Relaxed structures: PbHfO3/SrHfO3 on PbHfO3(001)

Each layer is strained to the substrate's lattice, and an alloy is one ordered cell. In a superlattice, the layers' middles were held while the interfaces relaxed.

A superlattice of the two layers (Hf24O72Pb11Sr13), relaxed in r2SCAN:
120
Lattice="5.814 0 0 0 5.814 0 0 0 49.036" pbc="T T T"
O 4.155 1.234 0.195
O 4.565 4.141 0.195
Pb 2.972 0.251 2.046
O 2.625 2.758 2.047
Pb 5.747 3.159 2.046
O 0.282 5.665 2.047
O 4.192 1.27 3.869
O 4.529 4.177 3.869
Hf 0.004 0.043 4.119
Hf 2.903 2.949 4.119
O 1.353 1.542 4.396
O 1.554 4.449 4.396
Pb 2.874 0.168 6.155
O 3.288 2.808 6.163
Pb 0.031 3.076 6.156
O 5.433 5.713 6.163
O 1.283 1.622 7.928
O 1.624 4.529 7.928
Hf 0 0 8.214
Hf 2.907 2.907 8.214
O 4.19 1.285 8.5
O 4.531 4.192 8.5
O 0.377 0.036 10.267
Pb 5.775 2.846 10.267
O 2.53 2.943 10.267
Pb 2.946 5.753 10.267
O 4.19 1.285 12.035
O 4.531 4.192 12.035
Hf 0 0 12.321
Hf 2.907 2.907 12.321
O 1.283 1.622 12.607
O 1.624 4.529 12.607
Pb 2.868 0.061 14.374
O 3.284 2.871 14.374
Pb 0.039 2.968 14.374
O 5.437 5.778 14.374
O 1.275 1.629 16.136
O 1.617 4.525 16.154
Hf 2.914 2.925 16.427
Hf 0.001 5.799 16.423
O 4.192 1.287 16.703
O 4.531 4.192 16.706
O 0.35 0.139 18.484
Pb 2.974 0.076 18.501
Pb 0 2.739 18.47
O 2.523 2.814 18.479
O 4.186 1.28 20.271
O 4.513 4.213 20.279
Hf 2.912 2.939 20.534
Hf 0.014 5.771 20.541
O 1.308 1.6 20.844
O 1.637 4.54 20.817
Sr 2.891 0.135 22.58
O 5.432 0.117 22.582
Pb 0.053 2.767 22.585
O 3.258 2.799 22.578
O 1.295 1.628 24.361
O 1.67 4.577 24.368
Hf 2.922 2.914 24.633
Hf 0.006 5.774 24.63
O 4.21 1.305 24.935
O 4.515 4.221 24.951
O 0.409 0.099 26.658
Sr 5.785 2.742 26.66
O 2.497 2.984 26.661
Sr 2.936 5.681 26.657
O 4.194 1.283 28.398
O 4.534 4.187 28.39
Hf 2.909 2.908 28.693
Hf 0 5.811 28.694
O 1.286 1.623 28.994
O 1.626 4.532 28.992
Sr 2.876 0.145 30.726
O 3.319 2.822 30.728
Sr 0.032 3.049 30.725
O 5.402 5.727 30.727
O 1.282 1.626 32.46
O 1.625 4.533 32.46
Hf 0 0 32.761
Hf 2.907 2.907 32.761
O 4.189 1.281 33.062
O 4.532 4.188 33.062
O 0.411 0.086 34.795
Sr 5.782 2.762 34.795
O 2.496 2.993 34.795
Sr 2.939 5.669 34.795
O 4.189 1.281 36.528
O 4.532 4.188 36.528
Hf 0 0 36.829
Hf 2.907 2.907 36.829
O 1.282 1.626 37.13
O 1.625 4.533 37.13
Sr 2.875 0.145 38.864
O 3.318 2.821 38.864
Sr 0.032 3.052 38.864
O 5.403 5.728 38.864
O 1.285 1.624 40.594
O 1.622 4.531 40.594
Hf 0 0.002 40.894
Hf 2.907 2.909 40.894
O 4.192 1.286 41.197
O 4.528 4.193 41.197
O 0.413 0.087 42.926
Sr 5.782 2.766 42.927
O 2.494 2.994 42.926
Sr 2.939 5.673 42.927
O 4.188 1.283 44.662
O 4.533 4.19 44.662
Hf 0.003 0.005 44.956
Hf 2.904 2.912 44.956
O 1.279 1.631 45.255
O 1.627 4.538 45.255
Sr 2.885 0.161 46.99
O 3.31 2.816 46.99
Sr 0.021 3.068 46.989
O 5.41 5.724 46.99
O 1.319 1.577 48.692
O 1.586 4.484 48.692
Hf 0.013 0.044 49.008
Hf 2.893 2.951 49.008
